Relaxed structures from a DFT study of CH3CHNCH3 adsorbed on Sc/Si-terminated ScSi(010) (axes c < a < b)

They can include metastable forms and reference structures, such as a clean host or a free molecule. Learned potentials proposed many of the starting structures, and made any amorphous part.

A slab (C3H7NSc32Si32), relaxed in rev-vdW-DF2 with the first 32 atoms held:
75
Lattice="10.8048 0 0 -0.896 10.7675 0 0 0 25" pbc="T T F"
Sc 0.619 0.673 6
Sc 6.022 0.673 6
Sc 3.096 3.365 6
Sc 8.499 3.365 6
Sc 0.171 6.057 6
Sc 5.574 6.057 6
Sc 2.648 8.749 6
Sc 8.051 8.749 6
Si 3.321 0.673 6.562
Si 8.723 0.673 6.562
Si 0.395 3.365 6.562
Si 5.798 3.365 6.562
Si 2.873 6.057 6.562
Si 8.275 6.057 6.562
Si -0.053 8.749 6.562
Si 5.35 8.749 6.562
Si 4.559 2.019 8.182
Si 9.961 2.019 8.182
Si 1.634 4.711 8.182
Si 7.036 4.711 8.182
Si 4.111 7.403 8.182
Si 9.514 7.403 8.182
Si 1.186 10.095 8.182
Si 6.588 10.095 8.182
Sc 1.858 2.019 8.744
Sc 7.26 2.019 8.744
Sc 4.335 4.711 8.744
Sc 9.738 4.711 8.744
Sc 1.41 7.403 8.744
Sc 6.812 7.403 8.744
Sc 3.887 10.095 8.744
Sc 9.289 10.095 8.744
Sc 4.559 2.019 10.932
Sc 9.962 2.018 10.938
Sc 7.048 4.702 10.925
Sc 4.107 7.398 10.943
Sc 9.508 7.401 10.934
Sc 1.171 10.108 10.921
Sc 1.646 4.723 10.956
Sc 6.581 10.085 10.95
Si 1.86 2.035 11.505
Si 7.259 2.002 11.5
Si 4.338 4.708 11.499
Si 9.754 4.713 11.504
Si 1.402 7.406 11.496
Si 6.814 7.399 11.502
Si 3.884 10.099 11.5
Si 9.271 10.09 11.504
Si 5.619 6.011 13.077
Si 2.588 8.797 13.06
Si 6.019 0.647 13.152
Si 0.609 0.681 13.162
Si 3.102 3.391 13.168
Si 8.509 3.354 13.16
Si 0.198 6.064 13.172
Si 8.014 8.742 13.163
Sc 3.309 0.688 13.581
Sc 8.714 0.664 13.595
Sc 5.81 3.347 13.568
Sc 0.401 3.37 13.594
Sc 8.292 6.044 13.577
Sc -0.075 8.76 13.573
Sc 2.989 6.193 13.771
Sc 5.188 8.599 13.893
C 3.881 7.311 15.541
H 2.763 7.545 15.632
N 4.701 8.429 15.826
H 3.608 5.134 15.876
H 5.222 5.769 16.293
C 4.148 6.016 16.309
C 4.804 8.896 17.188
H 5.476 9.767 17.235
H 3.806 6.057 17.359
H 3.814 9.208 17.587
H 5.202 8.126 17.878

A slab (C3H7NSc32Si32), relaxed in rev-vdW-DF2 with the first 32 atoms held:
75
Lattice="10.8048 0 0 -0.896 10.7675 0 0 0 25" pbc="T T F"
Sc 0.619 0.673 6
Sc 6.022 0.673 6
Sc 3.096 3.365 6
Sc 8.499 3.365 6
Sc 0.171 6.057 6
Sc 5.574 6.057 6
Sc 2.648 8.749 6
Sc 8.051 8.749 6
Si 3.321 0.673 6.562
Si 8.723 0.673 6.562
Si 0.395 3.365 6.562
Si 5.798 3.365 6.562
Si 2.873 6.057 6.562
Si 8.275 6.057 6.562
Si -0.053 8.749 6.562
Si 5.35 8.749 6.562
Si 4.559 2.019 8.182
Si 9.961 2.019 8.182
Si 1.634 4.711 8.182
Si 7.036 4.711 8.182
Si 4.111 7.403 8.182
Si 9.514 7.403 8.182
Si 1.186 10.095 8.182
Si 6.588 10.095 8.182
Sc 1.858 2.019 8.744
Sc 7.26 2.019 8.744
Sc 4.335 4.711 8.744
Sc 9.738 4.711 8.744
Sc 1.41 7.403 8.744
Sc 6.812 7.403 8.744
Sc 3.887 10.095 8.744
Sc 9.289 10.095 8.744
Sc 4.573 2.007 10.922
Sc 1.636 4.707 10.944
Sc 7.035 4.715 10.935
Sc 9.503 7.418 10.923
Sc 1.187 10.091 10.934
Sc 6.59 10.099 10.938
Sc 9.969 2.031 10.95
Sc 4.103 7.392 10.951
Si 1.861 2.011 11.493
Si 7.278 2.026 11.504
Si 4.342 4.71 11.497
Si 9.73 4.72 11.495
Si 1.412 7.399 11.501
Si 6.795 7.403 11.506
Si 3.889 10.077 11.502
Si 9.291 10.116 11.502
Si 3.157 3.312 13.058
Si 0.118 6.105 13.069
Si 0.627 0.709 13.162
Si 6.036 0.664 13.162
Si 8.532 3.379 13.165
Si 5.545 6.048 13.173
Si 2.645 8.711 13.165
Si 8.039 8.765 13.159
Sc 3.338 0.645 13.567
Sc 8.737 0.692 13.597
Sc 5.82 3.355 13.576
Sc 8.263 6.075 13.579
Sc 5.342 8.742 13.593
Sc -0.07 8.767 13.568
Sc 0.509 3.521 13.812
Sc 2.752 5.894 13.802
N 1.837 4.939 15.484
H 1.884 2.879 15.578
H 1.845 7.045 15.749
C 1.267 3.74 15.941
C 1.413 6.128 16.21
H 0.306 6.27 16.202
H 1.764 6.112 17.256
C 0.838 3.572 17.376
H 0.448 2.555 17.524
H 0.04 4.272 17.664
H 1.675 3.715 18.091

A slab (C3H7NSc32Si32), relaxed in rev-vdW-DF2 with the first 32 atoms held:
75
Lattice="10.8048 0 0 -0.896 10.7675 0 0 0 25" pbc="T T F"
Sc 0.619 0.673 6
Sc 6.022 0.673 6
Sc 3.096 3.365 6
Sc 8.499 3.365 6
Sc 0.171 6.057 6
Sc 5.574 6.057 6
Sc 2.648 8.749 6
Sc 8.051 8.749 6
Si 3.321 0.673 6.562
Si 8.723 0.673 6.562
Si 0.395 3.365 6.562
Si 5.798 3.365 6.562
Si 2.873 6.057 6.562
Si 8.275 6.057 6.562
Si -0.053 8.749 6.562
Si 5.35 8.749 6.562
Si 4.559 2.019 8.182
Si 9.961 2.019 8.182
Si 1.634 4.711 8.182
Si 7.036 4.711 8.182
Si 4.111 7.403 8.182
Si 9.514 7.403 8.182
Si 1.186 10.095 8.182
Si 6.588 10.095 8.182
Sc 1.858 2.019 8.744
Sc 7.26 2.019 8.744
Sc 4.335 4.711 8.744
Sc 9.738 4.711 8.744
Sc 1.41 7.403 8.744
Sc 6.812 7.403 8.744
Sc 3.887 10.095 8.744
Sc 9.289 10.095 8.744
Sc 4.558 2.016 10.943
Sc 9.962 2.017 10.936
Sc 1.635 4.709 10.94
Sc 7.039 4.713 10.94
Sc 4.11 7.402 10.936
Sc 9.518 7.407 10.94
Sc 1.182 10.09 10.937
Sc 6.587 10.095 10.94
Si 1.861 2.02 11.494
Si 7.257 2.02 11.506
Si 4.337 4.706 11.506
Si 9.739 4.709 11.493
Si 1.409 7.399 11.495
Si 6.812 7.403 11.493
Si 3.889 10.097 11.494
Si 9.286 10.093 11.495
Si 8.514 3.352 13.123
Si 5.561 6.069 13.124
Si 0.621 0.669 13.156
Si 6.022 0.673 13.163
Si 3.098 3.364 13.164
Si 0.17 6.055 13.164
Si 2.646 8.749 13.156
Si 8.05 8.746 13.165
Sc 3.316 0.667 13.567
Sc 8.728 0.669 13.572
Sc 0.399 3.36 13.569
Sc 8.269 6.049 13.585
Sc 2.869 6.061 13.573
Sc -0.054 8.746 13.576
Sc 5.345 8.751 13.569
Sc 5.817 3.384 13.684
H 8.405 4.827 15.576
H 7.043 6.07 15.578
N 5.963 3.527 15.955
C 7.614 5.327 16.2
H 5.357 1.543 16.32
H 4.043 2.747 16.333
C 5.09 2.567 16.632
C 6.678 4.301 16.718
H 8.112 5.871 17.013
H 5.168 2.64 17.731
H 6.595 4.198 17.811

A slab (C3H7NSc32Si32), relaxed in rev-vdW-DF2 with the first 32 atoms held:
75
Lattice="10.8048 0 0 -0.896 10.7675 0 0 0 25" pbc="T T F"
Sc 0.619 0.673 6
Sc 6.022 0.673 6
Sc 3.096 3.365 6
Sc 8.499 3.365 6
Sc 0.171 6.057 6
Sc 5.574 6.057 6
Sc 2.648 8.749 6
Sc 8.051 8.749 6
Si 3.321 0.673 6.562
Si 8.723 0.673 6.562
Si 0.395 3.365 6.562
Si 5.798 3.365 6.562
Si 2.873 6.057 6.562
Si 8.275 6.057 6.562
Si -0.053 8.749 6.562
Si 5.35 8.749 6.562
Si 4.559 2.019 8.182
Si 9.961 2.019 8.182
Si 1.634 4.711 8.182
Si 7.036 4.711 8.182
Si 4.111 7.403 8.182
Si 9.514 7.403 8.182
Si 1.186 10.095 8.182
Si 6.588 10.095 8.182
Sc 1.858 2.019 8.744
Sc 7.26 2.019 8.744
Sc 4.335 4.711 8.744
Sc 9.738 4.711 8.744
Sc 1.41 7.403 8.744
Sc 6.812 7.403 8.744
Sc 3.887 10.095 8.744
Sc 9.289 10.095 8.744
Sc 9.951 2.02 10.926
Sc 1.631 4.707 10.937
Sc 7.026 4.712 10.94
Sc 4.129 7.387 10.913
Sc 1.193 10.099 10.944
Sc 6.602 10.096 10.934
Sc 4.544 2.013 10.959
Sc 9.52 7.412 10.951
Si 1.855 2.024 11.508
Si 7.24 2.017 11.501
Si 4.324 4.697 11.517
Si 9.734 4.725 11.497
Si 1.41 7.396 11.505
Si 6.83 7.405 11.507
Si 3.9 10.093 11.475
Si 9.293 10.09 11.5
Si 2.744 8.703 13.024
Si 0.564 0.71 13.07
Si 0.162 6.068 13.148
Si 5.986 0.662 13.17
Si 3.085 3.331 13.194
Si 8.483 3.376 13.158
Si 5.575 6.046 13.169
Si 8.098 8.757 13.175
Sc 8.699 0.688 13.57
Sc 0.372 3.376 13.57
Sc 5.788 3.353 13.596
Sc 2.863 6.063 13.607
Sc 8.278 6.064 13.592
Sc 5.38 8.739 13.566
Sc 3.199 0.479 13.817
Sc 0.144 8.865 13.873
N 1.447 10.073 15.378
C 1.288 8.697 15.767
H 2.184 1.354 15.929
H 9.895 8.549 15.936
H 2.198 8.188 16.124
C 1.938 0.342 16.33
H 0.849 0.375 16.538
C 0.032 8.373 16.537
H 0.017 7.31 16.817
H 2.477 0.242 17.29
H -0.143 8.976 17.451

A slab (C3H7NSc32Si32), relaxed in rev-vdW-DF2 with the first 32 atoms held:
75
Lattice="10.8048 0 0 -0.896 10.7675 0 0 0 25" pbc="T T F"
Sc 0.619 0.673 6
Sc 6.022 0.673 6
Sc 3.096 3.365 6
Sc 8.499 3.365 6
Sc 0.171 6.057 6
Sc 5.574 6.057 6
Sc 2.648 8.749 6
Sc 8.051 8.749 6
Si 3.321 0.673 6.562
Si 8.723 0.673 6.562
Si 0.395 3.365 6.562
Si 5.798 3.365 6.562
Si 2.873 6.057 6.562
Si 8.275 6.057 6.562
Si -0.053 8.749 6.562
Si 5.35 8.749 6.562
Si 4.559 2.019 8.182
Si 9.961 2.019 8.182
Si 1.634 4.711 8.182
Si 7.036 4.711 8.182
Si 4.111 7.403 8.182
Si 9.514 7.403 8.182
Si 1.186 10.095 8.182
Si 6.588 10.095 8.182
Sc 1.858 2.019 8.744
Sc 7.26 2.019 8.744
Sc 4.335 4.711 8.744
Sc 9.738 4.711 8.744
Sc 1.41 7.403 8.744
Sc 6.812 7.403 8.744
Sc 3.887 10.095 8.744
Sc 9.289 10.095 8.744
Sc 4.576 2.026 10.938
Sc 9.997 2.022 10.935
Sc 1.637 4.677 10.937
Sc 7.032 4.749 10.941
Sc 4.098 7.385 10.925
Sc 9.476 7.406 10.942
Sc 1.179 10.081 10.932
Sc 6.601 10.109 10.934
Si 1.386 7.374 11.445
Si 1.888 1.996 11.538
Si 7.283 2.042 11.453
Si 4.335 4.709 11.517
Si 9.736 4.715 11.488
Si 6.78 7.432 11.544
Si 3.896 10.089 11.504
Si 9.291 10.095 11.515
Si 2.584 8.669 13.036
Si 6.092 0.74 13.067
Si 8.503 3.374 13.146
Si 0.166 6.057 13.146
Si 0.649 0.667 13.173
Si 3.109 3.334 13.184
Si 5.558 6.085 13.192
Si 8.025 8.761 13.193
Sc 8.741 0.697 13.571
Sc 0.386 3.376 13.58
Sc 5.811 3.372 13.58
Sc 2.857 6.045 13.577
Sc 8.279 6.055 13.584
Sc -0.051 8.743 13.586
Sc 5.218 8.851 13.748
Sc 3.46 0.526 13.819
C 4.049 9.907 15.427
H 3.826 8.776 15.486
N 2.925 10.701 15.72
H 6.213 9.598 15.824
H 6.501 0.482 16.142
C 5.335 10.181 16.205
C 3.431 0.13 17.1
H 2.551 0.789 17.143
H 5.26 9.895 17.269
H 2.266 9.936 17.585
H 4.229 0.594 17.712
